Relaxed surfaces of BaSc3Ru2Ge (P4/nmm)

Miller indices refer to the conventional cell with roughly a = 4.6 Å, c = 14.3 Å. A slab's termination, or an adsorbate's site, needn't be the most stable one. Unless it was free, the lattice is the bulk crystal's, which may come from another functional.

A (310) slab (16 Ba, 16 Ge, 32 Ru and 48 Sc atoms), relaxed in r2SCAN:
112
Lattice="14.3357 0 0 0 14.5908 0 0 0 27.4726" pbc="T T F"
Ba 3.449 3.473 7.449
Ba 10.746 10.905 7.477
Sc 10.02 4.418 7.96
Sc 6.937 4.361 8.22
Sc 7.148 11.647 8.234
Ge 4.17 11.626 8.358
Ge 11.48 2.249 8.458
Ru 8.789 2.432 8.706
Ru 5.59 2.213 8.893
Ru 8.777 9.57 8.907
Ru 5.591 9.681 8.854
Sc 4.224 7.31 9.319
Sc 4.221 14.513 9.319
Sc 10.266 7.409 9.438
Sc 10.314 14.537 9.371
Sc 7.253 0.14 9.517
Sc 7.233 7.401 9.489
Ba 13.217 4.972 9.724
Ba 1.165 12.355 9.773
Ge 2.44 5.234 10.001
Ru 5.482 5.176 10.094
Ru 8.746 5.184 10.094
Ru 8.833 12.445 10.115
Ge 11.986 12.462 10.117
Ru 5.631 12.458 10.165
Sc 4.011 2.936 10.828
Sc 10.239 2.935 10.835
Sc 4.163 10.193 10.9
Sc 10.377 10.266 10.91
Sc 7.144 2.967 10.976
Sc 7.247 10.241 10.995
Ba 13.236 0.838 11.193
Ge 2.421 0.641 11.372
Ba 1.081 7.993 11.439
Ru 5.516 0.72 11.538
Ru 5.566 8.022 11.545
Ru 8.835 0.749 11.57
Ru 8.882 8.023 11.594
Ge 11.972 7.991 11.568
Sc 4.039 5.87 12.25
Sc 10.33 5.824 12.302
Sc 7.179 5.855 12.316
Sc 4.063 13.115 12.281
Sc 7.218 13.172 12.338
Sc 10.339 13.168 12.294
Ba 1.169 3.667 12.905
Ge 2.284 10.924 12.903
Ge 12.053 3.642 12.993
Ru 5.481 3.66 13.013
Ru 8.825 3.656 13.046
Ru 5.525 10.936 13.027
Ru 8.864 10.958 13.057
Ba 13.204 10.953 13.06
Sc 4.035 1.454 13.686
Sc 7.157 1.477 13.729
Sc 10.328 1.472 13.725
Sc 4.007 8.741 13.747
Sc 7.178 8.736 13.743
Sc 10.301 8.76 13.787
Ru 5.51 6.557 14.426
Ru 5.472 13.846 14.416
Ba 1.132 13.851 14.413
Ru 8.811 13.869 14.446
Ge 2.283 6.572 14.48
Ru 8.854 6.553 14.46
Ba 13.166 6.547 14.567
Ge 12.051 13.881 14.57
Sc 7.118 11.632 15.135
Sc 10.297 4.344 15.223
Sc 4.006 4.39 15.171
Sc 7.157 4.359 15.156
Sc 3.997 11.636 15.179
Sc 10.273 11.69 15.192
Ge 2.363 2.223 15.905
Ru 5.454 2.19 15.879
Ru 8.769 2.192 15.927
Ru 5.501 9.465 15.903
Ru 8.819 9.494 15.935
Ba 13.255 2.22 16.034
Ge 11.915 9.573 16.1
Ba 1.1 9.376 16.279
Sc 7.192 7.247 16.496
Sc 7.089 14.563 16.478
Sc 10.173 0.021 16.572
Sc 4.097 7.278 16.638
Sc 10.325 7.278 16.644
Sc 3.959 14.539 16.562
Ru 8.704 12.347 17.308
Ru 5.59 5.03 17.378
Ru 8.854 5.038 17.379
Ge 2.35 12.343 17.356
Ru 5.503 12.359 17.358
Ge 11.895 4.98 17.471
Ba 1.119 5.242 17.749
Ba 13.171 12.449 17.7
Sc 4.069 2.805 18.034
Sc 7.103 2.812 17.983
Sc 7.083 10.073 17.956
Sc 4.022 10.267 18.102
Sc 10.112 2.904 18.154
Sc 10.115 10.291 18.154
Ru 8.745 0.533 18.619
Ru 5.559 0.644 18.566
Ru 8.746 8 18.58
Ru 5.547 7.781 18.767
Ge 2.855 7.965 19.015
Ge 10.165 13.178 19.114
Sc 7.188 13.157 19.239
Sc 7.399 5.853 19.252
Sc 4.316 5.795 19.512
Ba 10.887 6.741 20.024
Ba 3.59 13.9 19.996

A (110) slab (8 Ba, 8 Ge, 16 Ru and 24 Sc atoms), relaxed in r2SCAN:
56
Lattice="6.5252 0 0 0 14.3357 0 0 0 28.8504" pbc="T T F"
Ba 0.071 2.971 8.042
Sc 4.836 9.67 8.038
Sc 1.585 7.141 8.18
Sc 4.835 6.517 8.345
Ba 3.218 13.107 9.18
Ge 3.303 2.527 9.292
Ge 6.451 11.516 9.284
Ru 3.094 5.17 9.595
Ru 3.342 8.42 9.627
Ru 6.438 8.5 9.575
Ru 0.172 5.45 9.725
Sc 1.662 10.105 11.01
Sc 4.926 3.921 11.133
Sc 1.68 3.818 11.235
Sc 4.923 10.125 11.176
Sc 1.66 7.001 11.318
Sc 4.917 7.015 11.351
Ba 0 13.118 12.43
Ba 3.282 1.039 12.742
Ge 3.242 11.876 12.681
Ge 6.521 2.266 12.831
Ru 0.01 5.381 12.848
Ru 3.275 5.393 12.816
Ru 0.011 8.725 12.815
Ru 3.252 8.741 12.816
Sc 4.884 3.938 14.4
Sc 1.631 7.089 14.414
Sc 4.894 7.089 14.437
Sc 1.601 10.245 14.383
Sc 1.621 3.938 14.451
Sc 4.864 10.245 14.468
Ge 3.258 2.266 16.02
Ru 0.012 5.393 16.035
Ru 3.273 5.381 16.002
Ru 3.274 8.725 16.036
Ru 6.514 8.741 16.034
Ba 0.02 1.039 16.108
Ge 6.504 11.876 16.17
Ba 3.262 13.118 16.421
Sc 1.654 7.015 17.499
Sc 4.922 7.001 17.532
Sc 4.943 3.818 17.616
Sc 1.663 3.921 17.717
Sc 1.661 10.125 17.675
Sc 4.924 10.105 17.841
Ru 3.434 5.45 19.126
Ru 0.08 8.42 19.223
Ru 6.356 5.17 19.255
Ru 3.175 8.5 19.276
Ge 0.041 2.527 19.559
Ge 3.188 11.516 19.566
Ba 6.481 13.107 19.67
Sc 1.573 6.517 20.506
Sc 4.848 7.141 20.67
Ba 3.334 2.971 20.809
Sc 1.574 9.67 20.812

A (110) slab (12 Ba, 12 Ge, 24 Ru and 36 Sc atoms), relaxed in r2SCAN:
84
Lattice="6.5252 0 0 0 14.3357 0 0 0 35.3756" pbc="T T F"
Sc 4.835 9.636 8.021
Ba 0.074 2.895 8.136
Sc 1.602 7.109 8.202
Sc 4.849 6.489 8.373
Ba 3.225 13.085 9.132
Ge 6.45 11.511 9.234
Ge 3.299 2.503 9.377
Ru 3.094 5.184 9.628
Ru 3.349 8.409 9.632
Ru 6.442 8.485 9.582
Ru 0.183 5.462 9.756
Sc 1.671 10.115 10.962
Sc 4.926 10.134 11.132
Sc 4.924 3.963 11.171
Sc 1.677 3.868 11.277
Sc 1.664 7.029 11.364
Sc 4.917 7.037 11.391
Ba 0.01 13.151 12.339
Ge 3.246 11.908 12.603
Ba 3.29 1.119 12.673
Ru 0.015 8.734 12.814
Ru 3.256 8.752 12.813
Ge 6.519 2.332 12.869
Ru 0.009 5.43 12.894
Ru 3.274 5.44 12.871
Sc 1.605 10.257 14.336
Sc 4.885 10.249 14.384
Sc 1.629 4.009 14.488
Sc 4.881 4.006 14.461
Sc 1.629 7.138 14.502
Sc 4.888 7.134 14.514
Ba 6.521 1.085 16.033
Ge 6.514 11.93 16.009
Ba 3.248 13.108 15.968
Ge 3.261 2.289 16.072
Ru 3.259 5.506 16.082
Ru 6.522 5.51 16.093
Ru 3.252 8.805 16.055
Ru 6.518 8.81 16.053
Sc 1.631 4.026 17.694
Sc 4.894 4.026 17.681
Sc 1.625 7.152 17.687
Sc 4.888 7.152 17.689
Sc 1.624 10.255 17.679
Sc 4.887 10.255 17.697
Ba 3.258 1.085 19.343
Ge 6.523 2.289 19.304
Ru 3.259 5.51 19.283
Ru 6.522 5.506 19.294
Ru 3.256 8.81 19.322
Ru 6.514 8.805 19.321
Ge 3.251 11.93 19.366
Ba 6.511 13.108 19.408
Sc 1.618 4.006 20.915
Sc 4.892 4.009 20.887
Sc 1.626 7.134 20.862
Sc 4.892 7.138 20.873
Sc 1.623 10.249 20.992
Sc 4.868 10.257 21.04
Ge 3.256 2.332 22.507
Ru 0.012 5.44 22.505
Ru 3.271 5.43 22.482
Ru 3.278 8.734 22.562
Ru 6.519 8.752 22.563
Ba 0.027 1.119 22.703
Ge 6.509 11.908 22.772
Ba 3.272 13.151 23.037
Sc 1.655 7.037 23.984
Sc 4.926 7.029 24.011
Sc 4.939 3.868 24.098
Sc 1.662 3.963 24.205
Sc 1.663 10.134 24.244
Sc 4.933 10.115 24.414
Ru 3.446 5.462 25.62
Ru 6.356 5.184 25.747
Ru 0.086 8.409 25.743
Ru 3.18 8.485 25.793
Ge 0.037 2.503 25.999
Ge 3.187 11.511 26.142
Ba 6.488 13.085 26.243
Sc 1.586 6.489 27.002
Ba 3.336 2.895 27.24
Sc 4.865 7.109 27.174
Sc 1.572 9.636 27.354

A (101) slab (6 Ba, 6 Ge, 12 Ru and 18 Sc atoms), relaxed in r2SCAN:
42
Lattice="4.614 0 0 0 15.0599 0 0 0 28.6662" pbc="T T F"
Sc 1.154 2.707 8.07
Ba 1.154 12.192 8.36
Ru 3.461 4.136 8.601
Sc 1.154 5.647 8.985
Ru 3.461 7.214 9.413
Ge 1.154 0.386 9.619
Sc 1.154 8.617 9.81
Ge 3.461 10.261 9.936
Sc 3.461 1.964 10.116
Ru 1.154 3.403 10.588
Sc 3.461 4.957 11.109
Ba 3.461 13.661 11.425
Ru 1.154 6.565 11.526
Sc 3.461 7.981 11.903
Sc 1.154 1.331 12.355
Ru 3.461 2.735 12.764
Ba 1.154 10.765 12.772
Sc 1.154 4.322 13.267
Ru 3.461 5.916 13.712
Ge 1.154 14.062 14.045
Sc 1.154 7.327 14.128
Sc 3.461 0.665 14.538
Ge 3.461 8.99 14.621
Ru 1.154 2.076 14.954
Sc 3.461 3.67 15.399
Ru 1.154 5.257 15.902
Ba 3.461 12.287 15.894
Sc 3.461 6.661 16.311
Sc 1.154 0.01 16.764
Ru 3.461 1.427 17.14
Ba 1.154 9.39 17.242
Sc 1.154 3.034 17.557
Ru 3.461 4.589 18.078
Sc 1.154 6.028 18.55
Ge 1.154 12.79 18.73
Sc 3.461 14.435 18.856
Ge 3.461 7.606 19.047
Ru 1.154 0.778 19.253
Sc 3.461 2.345 19.682
Ru 1.154 3.856 20.066
Ba 3.461 10.86 20.306
Sc 3.461 5.285 20.596

A (212) slab (12 Ba, 12 Ge, 24 Ru and 36 Sc atoms), relaxed in r2SCAN with the first 32 atoms held:
84
Lattice="10.3173 0 0 2.0635 14.9179 0 0 0 27.6" pbc="T T F"
Ge 6.706 5.282 11.655
Ru 9.801 8.618 11.768
Ru 2.579 12.008 11.866
Ge 3.611 0.427 11.979
Sc 4.643 7.213 12.173
Sc 7.738 10.456 12.313
Sc 10.833 13.699 12.453
Ba 6.706 1.84 12.646
Ru 2.579 8.898 12.761
Ru 5.674 12.299 12.856
Ba 9.801 4.439 12.971
Sc 7.738 7.498 13.164
Sc 10.833 10.741 13.304
Sc 3.611 13.984 13.444
Ge 2.579 5.852 13.638
Ru 5.674 9.189 13.751
Ru 8.77 12.579 13.849
Ge 9.801 0.998 13.962
Sc 10.833 7.784 14.156
Sc 3.611 11.027 14.296
Sc 6.706 14.27 14.436
Ba 2.579 2.411 14.629
Ru 8.77 9.469 14.744
Ru 11.865 12.87 14.839
Ba 5.674 5.01 14.954
Sc 3.611 8.069 15.147
Sc 6.706 11.312 15.287
Sc 9.801 14.555 15.427
Ge 8.77 6.423 15.621
Ru 1.548 9.759 15.734
Ru 4.643 13.15 15.832
Ge 5.674 1.568 15.945
Ge 5.658 12.352 7.903
Sc 2.491 6.58 8.099
Ru 10.87 10.728 8.29
Ba 4.581 0.512 8.518
Sc 5.481 9.496 8.451
Sc 8.755 12.395 8.488
Ba 7.946 3.357 8.674
Ru 10.907 7.728 8.96
Ru 3.767 11.221 8.977
Sc 5.586 6.461 9.311
Ge 10.838 4.95 9.377
Sc 8.824 9.571 9.434
Sc 11.846 12.749 9.414
Ru 3.672 8.061 9.803
Ge 9.774 14.743 9.806
Ru 6.745 11.412 9.908
Sc 8.813 6.637 10.31
Sc 1.59 9.876 10.426
Sc 4.632 13.096 10.549
Ba 0.462 1.319 10.603
Ru 6.707 8.326 10.716
Ba 3.56 3.894 10.811
Ru 9.787 11.714 10.873
Sc 1.553 6.892 11.19
Sc 4.648 10.184 11.412
Sc 7.767 13.424 11.465
Sc 6.677 8.344 16.135
Sc 9.796 11.584 16.188
Sc 2.574 14.876 16.41
Ru 4.657 10.054 16.727
Ba 8.821 2.956 16.789
Ru 7.737 13.441 16.884
Ba 1.601 5.531 16.997
Sc 9.812 8.672 17.051
Sc 2.537 11.892 17.174
Sc 3.568 0.213 17.29
Ru 7.699 10.356 17.692
Ge 4.67 7.025 17.794
Ru 10.772 13.707 17.797
Ge 1.543 1.9 18.223
Sc 2.598 9.019 18.186
Sc 5.62 12.197 18.166
Sc 6.795 0.389 18.289
Ru 10.677 10.547 18.623
Ru 3.537 14.04 18.64
Ba 4.435 3.493 18.926
Ba 7.8 6.338 19.082
Sc 5.689 9.373 19.112
Sc 8.963 12.272 19.149
Ru 3.575 11.04 19.31
Sc 9.889 0.27 19.501
Ge 8.786 9.416 19.697

A (100) slab (6 Ba, 6 Ge, 12 Ru and 18 Sc atoms), relaxed in r2SCAN with the first 14 atoms held:
42
Lattice="4.614 0 0 0 14.3357 0 0 0 27.335" pbc="T T F"
Ba 1.154 1.204 12.514
Sc 3.461 4.09 12.514
Ru 1.154 5.552 12.514
Sc 3.461 7.168 12.514
Ru 1.154 8.789 12.514
Sc 3.461 10.246 12.514
Ge 1.154 11.958 12.514
Ge 3.461 2.378 14.821
Sc 1.154 4.09 14.821
Ru 3.461 5.547 14.821
Sc 1.154 7.168 14.821
Ru 3.461 8.784 14.821
Sc 1.154 10.246 14.821
Ba 3.461 13.132 14.821
Ba 1.154 1.081 7.673
Sc 3.461 4.279 7.912
Sc 3.461 10.424 7.897
Ge 1.154 11.891 7.939
Ru 1.154 5.674 8.058
Sc 3.461 7.323 8.055
Ru 1.154 8.906 8.059
Ge 3.461 2.349 9.996
Sc 1.154 4.082 10.15
Ru 3.461 5.571 10.201
Ru 3.461 8.832 10.241
Sc 1.154 10.296 10.211
Ba 3.461 13.141 10.184
Sc 1.154 7.197 10.272
Sc 3.461 4.04 17.124
Ru 1.154 5.504 17.094
Sc 3.461 7.139 17.063
Ru 1.154 8.765 17.134
Ba 1.154 1.195 17.151
Sc 3.461 10.254 17.185
Ge 1.154 11.987 17.339
Ru 3.461 5.43 19.276
Sc 1.154 7.012 19.28
Ru 3.461 8.662 19.277
Ge 3.461 2.445 19.396
Sc 1.154 3.912 19.438
Sc 1.154 10.057 19.423
Ba 3.461 13.255 19.662
